Relaxed structures from a DFT study of interstitial Li at the coherent twin boundary on (111) in SiC (F-43m)

They can include metastable forms and reference structures, such as a clean host or a free molecule. Learned potentials proposed many of the starting structures, and made any amorphous part.

A guest at one site (C168LiSi168, charge +1), relaxed in r2SCAN:
337
Lattice="9.2414 -5.3355 0 0 10.671 0 0 0 35.2273" pbc="T T T"
Si 4.622 -2.668 -0.002
Si 7.702 -2.668 -0.001
Si 0 0 -0.002
Si 3.081 0 -0.002
Si 6.162 0 -0.002
Si 1.541 2.668 -0.002
Si 4.621 2.668 -0.001
Si 7.701 2.668 -0.002
Si 0.001 5.336 -0.002
Si 3.081 5.336 -0.002
Si 6.161 5.335 -0.002
Si 1.541 8.004 -0.001
C 4.621 -2.668 1.881
C 7.702 -2.668 1.882
C 0.001 0 1.881
C 3.081 0 1.881
C 6.162 0 1.881
C 1.541 2.668 1.881
C 4.621 2.668 1.882
C 7.702 2.668 1.881
C 0.001 5.336 1.881
C 3.081 5.336 1.881
C 6.161 5.335 1.881
C 1.541 8.003 1.882
Si 6.162 -3.557 2.51
Si 1.541 -0.889 2.51
Si 4.621 -0.889 2.51
Si 7.702 -0.889 2.51
Si 0.001 1.778 2.51
Si 3.081 1.778 2.51
Si 6.161 1.778 2.51
Si 1.541 4.446 2.51
Si 4.621 4.446 2.51
Si 7.702 4.446 2.51
Si 0.001 7.114 2.51
Si 3.081 7.114 2.51
C 6.161 -3.557 4.395
C 1.541 -0.889 4.395
C 4.621 -0.889 4.395
C 7.702 -0.889 4.395
C 0.001 1.779 4.395
C 3.081 1.779 4.395
C 6.161 1.778 4.395
C 1.541 4.446 4.395
C 4.621 4.446 4.395
C 7.702 4.446 4.395
C 0 7.114 4.395
C 3.081 7.114 4.395
Si 7.702 -4.446 5.022
Si 3.081 -1.778 5.022
Si 6.161 -1.778 5.022
Si 1.541 0.889 5.022
Si 4.621 0.889 5.022
Si 7.702 0.889 5.022
Si 0.001 3.557 5.022
Si 3.081 3.557 5.022
Si 6.161 3.557 5.022
Si 1.541 6.225 5.022
Si 4.621 6.225 5.022
Si 0 8.893 5.022
C 7.701 -4.446 6.908
C 3.081 -1.778 6.908
C 6.161 -1.778 6.908
C 1.54 0.889 6.908
C 4.621 0.889 6.908
C 7.701 0.889 6.908
C 0 3.557 6.908
C 3.081 3.557 6.908
C 6.161 3.557 6.908
C 1.54 6.225 6.908
C 4.621 6.225 6.908
C 0 8.893 6.908
Si 4.621 -2.668 7.538
Si 7.701 -2.668 7.538
Si 0 0 7.538
Si 3.081 0 7.538
Si 6.161 0 7.538
Si 1.54 2.668 7.538
Si 4.621 2.668 7.538
Si 7.701 2.668 7.538
Si 0 5.336 7.538
Si 3.081 5.336 7.538
Si 6.161 5.336 7.538
Si 1.54 8.003 7.538
C 4.621 -2.668 9.432
C 7.701 -2.668 9.432
C 0 0 9.432
C 3.08 0 9.432
C 6.161 0 9.432
C 1.54 2.668 9.432
C 4.621 2.668 9.432
C 7.701 2.668 9.432
C 0 5.336 9.432
C 3.08 5.336 9.432
C 6.161 5.335 9.432
C 1.54 8.003 9.432
Si 7.701 -4.446 10.053
Si 3.08 -1.779 10.053
Si 6.161 -1.779 10.053
Si 1.54 0.889 10.053
Si 4.621 0.889 10.053
Si 7.701 0.889 10.053
Si 0 3.557 10.053
Si 3.08 3.557 10.053
Si 6.161 3.557 10.053
Si 1.54 6.225 10.053
Si 4.621 6.225 10.053
Si 0 8.893 10.053
C 7.701 -4.446 11.943
C 3.08 -1.779 11.943
C 6.161 -1.779 11.943
C 1.54 0.889 11.942
C 4.62 0.889 11.943
C 7.701 0.889 11.943
C 0 3.557 11.943
C 3.08 3.557 11.943
C 6.16 3.557 11.943
C 1.54 6.225 11.943
C 4.62 6.225 11.943
C -0.001 8.893 11.943
Si 6.16 -3.557 12.566
Si 1.54 -0.889 12.565
Si 4.62 -0.889 12.566
Si 7.701 -0.889 12.566
Si 0 1.778 12.565
Si 3.08 1.778 12.565
Si 6.16 1.778 12.566
Si 1.54 4.446 12.566
Si 4.62 4.446 12.566
Si 7.701 4.446 12.566
Si -0.001 7.114 12.566
Si 3.08 7.114 12.566
C 6.16 -3.557 14.458
C 1.54 -0.889 14.457
C 4.62 -0.889 14.458
C 7.701 -0.889 14.458
C 0 1.778 14.457
C 3.079 1.778 14.457
C 6.16 1.778 14.458
C 1.54 4.446 14.458
C 4.62 4.446 14.458
C 7.7 4.446 14.458
C -0.001 7.114 14.458
C 3.08 7.114 14.458
Si 4.62 -2.668 15.078
Si 7.701 -2.668 15.077
Si -0.001 0 15.077
Si 3.08 0 15.077
Si 6.16 0 15.078
Si 1.54 2.668 15.077
Si 4.619 2.667 15.077
Si 7.7 2.668 15.078
Si -0.001 5.336 15.078
Si 3.08 5.336 15.078
Si 6.16 5.336 15.078
Si 1.54 8.004 15.077
C 4.62 -2.668 16.973
C 7.703 -2.669 16.97
C -0.001 0 16.971
C 3.079 0 16.972
C 6.16 0 16.973
C 1.539 2.667 16.972
C 4.618 2.666 16.97
C 7.7 2.668 16.973
C -0.001 5.336 16.973
C 3.079 5.336 16.973
C 6.16 5.335 16.973
C 1.539 8.006 16.97
Si 7.701 -4.447 17.59
Si 3.08 -1.778 17.59
Si 6.164 -1.781 17.588
Si 1.539 0.889 17.59
Si 4.619 0.889 17.59
Si 7.7 0.889 17.593
Si 0 3.557 17.59
Si 3.079 3.557 17.59
Si 6.156 3.555 17.588
Si 1.539 6.229 17.588
Si 4.62 6.225 17.593
Si -0.001 8.893 17.59
C 3.081 -1.776 19.488
C 6.17 -1.784 19.481
C 1.539 0.889 19.486
C 4.619 0.886 19.488
C 7.7 0.889 19.489
C 0.002 3.557 19.488
C 3.077 3.557 19.488
C 6.15 3.551 19.481
C 9.239 3.559 19.488
C 1.539 6.236 19.481
C 4.62 6.225 19.489
C 7.702 6.222 19.488
Si 1.539 -0.886 20.107
Si 4.634 -0.898 20.085
Si 7.705 -0.889 20.109
Si 0.002 1.777 20.107
Si 3.077 1.777 20.107
Si 6.158 1.775 20.109
Si 9.238 1.782 20.109
Si 4.616 4.446 20.109
Si 7.686 4.438 20.085
Si 1.539 4.463 20.085
Si 3.082 7.117 20.109
Si 6.162 7.11 20.109
C 1.54 -0.874 22.013
C 4.68 -0.924 21.98
C 7.715 -0.892 22.004
C 0.012 1.771 22.013
C 3.067 1.771 22.013
C 6.151 1.768 22.004
C 9.236 1.792 22.004
C 4.606 4.443 22.004
C 7.64 4.411 21.98
C 1.54 4.516 21.98
C 3.084 7.128 22.004
C 6.17 7.103 22.004
Si 7.703 -2.669 22.639
Si 3.2 -0.07 22.583
Si 6.187 -0.004 22.636
Si 9.231 0.025 22.636
Si 7.684 2.647 22.636
Si 4.617 2.666 22.639
Si 1.54 2.807 22.583
Si 6.134 5.332 22.636
Si 9.12 5.266 22.583
Si 3.09 5.36 22.636
Si 1.54 8.006 22.639
Si 4.636 7.982 22.636
Li 1.54 0.889 23.272
C 4.622 -2.667 24.52
C 7.701 -2.668 24.523
C 0.01 0.006 24.512
C 3.069 0.006 24.512
C 6.16 -0.002 24.52
C 1.54 2.655 24.512
C 4.62 2.667 24.523
C 7.699 2.668 24.52
C 0.001 5.336 24.52
C 3.079 5.336 24.52
C 6.161 5.334 24.52
C 1.54 8.004 24.523
Si 7.698 -4.445 25.161
Si 6.161 -1.779 25.162
Si 9.238 -1.777 25.161
Si 4.623 0.891 25.161
Si 7.701 0.889 25.163
Si 3.083 3.558 25.161
Si 6.16 3.556 25.162
Si 1.54 6.226 25.162
Si 4.62 6.225 25.163
Si 0 8.889 25.161
Si 3.08 8.889 25.161
Si 1.54 0.889 25.31
C 6.162 -1.779 27.049
C 7.701 0.889 27.049
C 6.16 3.556 27.049
C 1.54 6.226 27.049
C 4.621 6.225 27.049
C 7.703 -4.448 27.05
C 3.081 -1.776 27.05
C 1.54 0.889 27.124
C 4.619 0.887 27.05
C 0.002 3.556 27.05
C 3.078 3.556 27.05
C -0.001 8.895 27.05
Si 4.623 -2.669 27.684
Si 7.701 -2.668 27.684
Si 3.098 -0.01 27.708
Si 6.163 -0.002 27.684
Si 1.54 2.688 27.708
Si 4.621 2.668 27.684
Si 7.699 2.667 27.684
Si 0 5.338 27.684
Si 3.08 5.338 27.684
Si 6.159 5.334 27.684
Si 9.224 5.325 27.708
Si 1.54 8.003 27.684
C 4.622 -2.668 29.564
C 7.702 -2.668 29.564
C 3.085 -0.002 29.578
C 6.162 -0.001 29.564
C 1.541 2.672 29.578
C 4.62 2.667 29.564
C 7.701 2.668 29.564
C 0.001 5.336 29.564
C 3.08 5.336 29.564
C 6.161 5.335 29.564
C 9.238 5.333 29.578
C 1.541 8.004 29.564
Si 6.161 -3.558 30.199
Si 9.239 -3.556 30.205
Si 4.625 -0.892 30.205
Si 7.702 -0.889 30.199
Si 3.083 1.78 30.205
Si 6.161 1.778 30.199
Si 4.62 4.446 30.199
Si 7.697 4.444 30.205
Si 1.541 4.451 30.205
Si 0 7.114 30.199
Si 3.081 7.114 30.199
Si 1.541 9.779 30.205
C 6.162 -3.557 32.079
C 1.541 -0.89 32.083
C 4.623 -0.89 32.083
C 7.702 -0.889 32.079
C 0 1.779 32.083
C 3.081 1.779 32.083
C 6.161 1.778 32.079
C 1.541 4.448 32.083
C 4.621 4.446 32.079
C 7.7 4.445 32.083
C 0 7.114 32.079
C 3.081 7.114 32.079
Si 7.701 -4.447 32.714
Si 3.082 -1.779 32.714
Si 6.163 -1.779 32.714
Si 1.541 0.889 32.715
Si 4.622 0.889 32.714
Si 7.702 0.889 32.712
Si 0 3.558 32.714
Si 3.081 3.558 32.714
Si 6.16 3.556 32.714
Si 1.541 6.226 32.714
Si 4.621 6.225 32.712
Si 0 8.892 32.714
C 7.702 -4.446 34.595
C 3.081 -1.779 34.595
C 6.162 -1.779 34.595
C 1.541 0.889 34.595
C 4.622 0.889 34.595
C 7.702 0.889 34.594
C 0.001 3.557 34.595
C 3.081 3.557 34.595
C 6.161 3.557 34.595
C 1.541 6.226 34.595
C 4.621 6.225 34.594
C 0 8.892 34.595

A guest at one site (C168LiSi168, charge +1), relaxed in r2SCAN:
337
Lattice="9.2414 -5.3355 0 0 10.671 0 0 0 35.2273" pbc="T T T"
C 4.621 -2.668 1.876
C 7.702 -2.668 1.877
C 0 0 1.877
C 3.081 0 1.877
C 6.161 0 1.877
C 1.541 2.667 1.877
C 4.621 2.667 1.876
C 7.702 2.667 1.877
C 0 5.335 1.876
C 3.081 5.335 1.877
C 6.161 5.335 1.877
C 1.541 8.003 1.877
Si 6.161 -3.557 2.498
Si 1.541 -0.89 2.499
Si 4.621 -0.89 2.498
Si 7.702 -0.889 2.498
Si 0 1.778 2.499
Si 3.081 1.778 2.498
Si 6.161 1.778 2.498
Si 1.541 4.446 2.498
Si 4.621 4.446 2.498
Si 7.702 4.446 2.499
Si 0 7.114 2.498
Si 3.081 7.114 2.498
C 6.162 -3.557 4.391
C 1.541 -0.89 4.392
C 4.621 -0.89 4.391
C 7.702 -0.889 4.391
C 0 1.778 4.392
C 3.081 1.778 4.391
C 6.161 1.778 4.391
C 1.54 4.446 4.391
C 4.621 4.445 4.391
C 7.701 4.446 4.392
C 0 7.114 4.391
C 3.081 7.114 4.391
Si 7.702 -4.447 5.011
Si 3.081 -1.779 5.011
Si 6.162 -1.779 5.01
Si 1.541 0.889 5.011
Si 4.621 0.888 5.01
Si 7.701 0.89 5.01
Si 0 3.557 5.011
Si 3.08 3.557 5.01
Si 6.161 3.556 5.011
Si 1.541 6.225 5.01
Si 4.621 6.224 5.01
Si 0 8.892 5.011
C 7.702 -4.447 6.905
C 3.082 -1.78 6.905
C 6.163 -1.778 6.903
C 1.54 0.889 6.905
C 4.621 0.887 6.903
C 7.7 0.89 6.903
C 0 3.558 6.905
C 3.079 3.557 6.903
C 6.16 3.556 6.906
C 1.542 6.226 6.903
C 4.622 6.223 6.903
C 0 8.892 6.905
Si 4.625 -2.67 7.524
Si 7.702 -2.668 7.528
Si 0 0 7.528
Si 3.081 0 7.528
Si 6.161 0 7.529
Si 1.54 2.667 7.528
Si 4.617 2.665 7.524
Si 7.702 2.668 7.528
Si 0 5.34 7.524
Si 3.081 5.335 7.529
Si 6.162 5.335 7.528
Si 1.541 8.003 7.528
C 4.631 -2.674 9.422
C 7.704 -2.668 9.43
C 0 0 9.428
C 3.08 -0.003 9.43
C 6.161 0 9.429
C 1.538 2.668 9.43
C 4.611 2.662 9.422
C 7.7 2.67 9.43
C 0 5.347 9.422
C 3.081 5.335 9.429
C 6.162 5.333 9.43
C 1.542 8.005 9.43
Si 7.704 -4.448 10.046
Si 3.095 -1.787 10.024
Si 6.165 -1.778 10.048
Si 1.538 0.887 10.046
Si 4.619 0.885 10.048
Si 7.699 0.892 10.048
Si 6.147 3.548 10.024
Si 0 3.573 10.024
Si 3.077 3.557 10.048
Si 1.543 6.228 10.048
Si 4.623 6.221 10.048
Si 0 8.895 10.046
C 3.141 -1.813 11.918
C 6.175 -1.781 11.942
C 4.612 0.878 11.942
C 7.697 0.902 11.942
C 6.101 3.522 11.918
C 0 3.626 11.918
C 3.067 3.554 11.942
C 1.545 6.238 11.942
C 4.63 6.214 11.942
C 7.714 -4.454 11.952
C 1.528 0.882 11.952
C 0 8.907 11.952
Si 1.661 -0.959 12.523
Si 0 1.918 12.523
Si 7.581 4.376 12.523
Si 6.164 -3.558 12.578
Si 4.647 -0.893 12.576
Si 7.691 -0.865 12.576
Si 3.078 1.777 12.578
Si 6.145 1.757 12.576
Si 4.595 4.443 12.576
Si 1.551 4.47 12.576
Si 0 7.117 12.578
Si 3.097 7.093 12.576
Li 0 0 13.211
C 6.16 -3.557 14.462
C 1.53 -0.883 14.453
C 4.62 -0.89 14.46
C 7.703 -0.889 14.46
C 0 1.766 14.453
C 3.082 1.779 14.462
C 6.161 1.779 14.46
C 1.539 4.446 14.46
C 4.622 4.445 14.46
C 7.712 4.452 14.453
C 0 7.113 14.462
C 3.081 7.115 14.46
Si 4.621 -2.668 15.098
Si 7.697 -2.667 15.096
Si 3.084 0.004 15.096
Si 6.161 0 15.099
Si 1.545 2.668 15.096
Si 4.621 2.668 15.098
Si 7.703 2.663 15.096
Si 0 5.335 15.098
Si 3.081 5.335 15.099
Si 6.158 5.339 15.096
Si 1.538 7.999 15.096
Si 0 0 15.246
C 4.62 -2.667 16.979
C 7.702 -2.669 16.98
C 3.079 0 16.98
C 6.161 0 16.979
C 1.54 2.666 16.98
C 4.622 2.668 16.979
C 7.702 2.669 16.98
C 0 5.335 16.979
C 3.081 5.335 16.979
C 6.163 5.336 16.98
C 1.539 8.005 16.98
C 0 0 17.055
Si 7.684 -4.436 17.64
Si 3.081 -1.779 17.616
Si 6.159 -1.778 17.615
Si 1.558 0.899 17.64
Si 4.623 0.89 17.615
Si 7.701 0.887 17.615
Si 0 3.558 17.616
Si 3.082 3.558 17.615
Si 6.161 3.557 17.616
Si 1.54 6.223 17.615
Si 4.619 6.226 17.615
Si 0 8.873 17.64
C 7.697 -4.444 19.509
C 3.08 -1.778 19.496
C 6.161 -1.779 19.496
C 1.545 0.892 19.509
C 4.621 0.89 19.496
C 7.702 0.889 19.496
C 0 3.557 19.496
C 3.081 3.557 19.496
C 6.161 3.557 19.496
C 1.54 6.224 19.496
C 4.621 6.225 19.496
C 0 8.888 19.509
Si 6.157 -3.555 20.137
Si 1.543 -0.891 20.137
Si 4.621 -0.889 20.131
Si 7.701 -0.89 20.131
Si 0 1.781 20.137
Si 3.085 1.781 20.137
Si 6.162 1.778 20.131
Si 1.541 4.446 20.131
Si 4.621 4.447 20.131
Si 7.699 4.445 20.137
Si 0 7.109 20.137
Si 3.08 7.114 20.131
C 6.159 -3.556 22.015
C 1.541 -0.89 22.015
C 4.621 -0.889 22.011
C 7.701 -0.89 22.011
C 0 1.779 22.015
C 3.083 1.779 22.015
C 6.162 1.778 22.011
C 1.541 4.446 22.011
C 4.621 4.446 22.011
C 7.701 4.446 22.015
C 0 7.112 22.015
C 3.08 7.114 22.011
Si 4.62 -2.667 22.645
Si 7.701 -2.667 22.646
Si 0 0 22.646
Si 3.082 0 22.646
Si 6.161 0 22.644
Si 1.541 2.668 22.646
Si 4.622 2.668 22.645
Si 7.701 2.667 22.646
Si 0 5.334 22.645
Si 3.081 5.335 22.644
Si 6.16 5.336 22.646
Si 1.541 8.002 22.646
C 4.62 -2.668 24.526
C 7.701 -2.668 24.526
C 0 0 24.526
C 3.081 0 24.526
C 6.161 0 24.525
C 1.541 2.668 24.526
C 4.622 2.668 24.526
C 7.701 2.667 24.526
C 0 5.335 24.526
C 3.081 5.335 24.525
C 6.161 5.335 24.526
C 1.541 8.003 24.526
Si 7.701 -4.446 25.161
Si 3.08 -1.779 25.162
Si 6.161 -1.779 25.161
Si 1.541 0.889 25.161
Si 4.621 0.889 25.161
Si 7.701 0.889 25.161
Si 0 3.557 25.162
Si 3.081 3.557 25.161
Si 6.161 3.557 25.162
Si 1.54 6.224 25.161
Si 4.621 6.225 25.161
Si 0 8.892 25.161
C 7.701 -4.446 27.05
C 6.161 -1.779 27.05
C 1.541 0.889 27.05
C 4.621 0.889 27.05
C 7.701 0.889 27.05
C 3.081 3.557 27.05
C 1.541 6.224 27.05
C 4.621 6.225 27.05
C 0 8.892 27.05
C 3.081 -1.779 27.05
C 0 3.557 27.05
C 6.161 3.557 27.05
Si 4.621 -2.668 27.677
Si 7.701 -2.668 27.677
Si 0 0 27.677
Si 3.081 0 27.677
Si 6.161 0 27.677
Si 1.541 2.668 27.677
Si 4.621 2.668 27.677
Si 7.702 2.667 27.677
Si 0 5.335 27.677
Si 3.081 5.335 27.677
Si 6.161 5.335 27.677
Si 1.541 8.003 27.677
C 4.621 -2.668 29.562
C 7.701 -2.668 29.562
C 0 0 29.562
C 3.081 0 29.562
C 6.161 0 29.562
C 1.541 2.667 29.562
C 4.621 2.667 29.562
C 7.702 2.667 29.562
C 0 5.335 29.562
C 3.081 5.335 29.562
C 6.161 5.335 29.562
C 1.541 8.003 29.562
Si 6.161 -3.557 30.189
Si 1.541 -0.89 30.189
Si 4.621 -0.89 30.189
Si 7.702 -0.89 30.189
Si 0 1.778 30.189
Si 3.081 1.778 30.189
Si 6.161 1.778 30.189
Si 1.541 4.446 30.189
Si 4.621 4.446 30.189
Si 7.702 4.446 30.189
Si 0 7.114 30.189
Si 3.081 7.114 30.189
C 6.161 -3.557 32.076
C 1.541 -0.89 32.076
C 4.621 -0.89 32.076
C 7.702 -0.89 32.076
C 0 1.778 32.076
C 3.081 1.778 32.076
C 6.161 1.778 32.076
C 1.541 4.446 32.076
C 4.621 4.446 32.076
C 7.702 4.446 32.076
C 0 7.114 32.076
C 3.081 7.114 32.076
Si 7.702 -4.447 32.701
Si 3.081 -1.779 32.701
Si 6.161 -1.779 32.701
Si 1.541 0.889 32.701
Si 4.621 0.889 32.701
Si 7.702 0.889 32.701
Si 0 3.557 32.701
Si 3.081 3.557 32.701
Si 6.161 3.557 32.701
Si 1.541 6.224 32.701
Si 4.621 6.224 32.701
Si 0 8.892 32.701
C 7.702 -4.447 34.59
C 3.081 -1.779 34.59
C 6.161 -1.779 34.59
C 1.541 0.889 34.59
C 4.621 0.889 34.59
C 7.702 0.889 34.59
C 0 3.557 34.59
C 3.081 3.557 34.59
C 6.161 3.557 34.59
C 1.541 6.224 34.59
C 4.621 6.224 34.59
C 0 8.892 34.59
Si 4.621 -2.668 35.213
Si 7.702 -2.668 35.213
Si 0 0 35.214
Si 3.081 0 35.213
Si 6.161 0 35.213
Si 1.541 2.667 35.213
Si 4.621 2.667 35.213
Si 7.702 2.667 35.213
Si 0 5.335 35.213
Si 3.081 5.335 35.213
Si 6.161 5.335 35.213
Si 1.541 8.003 35.213
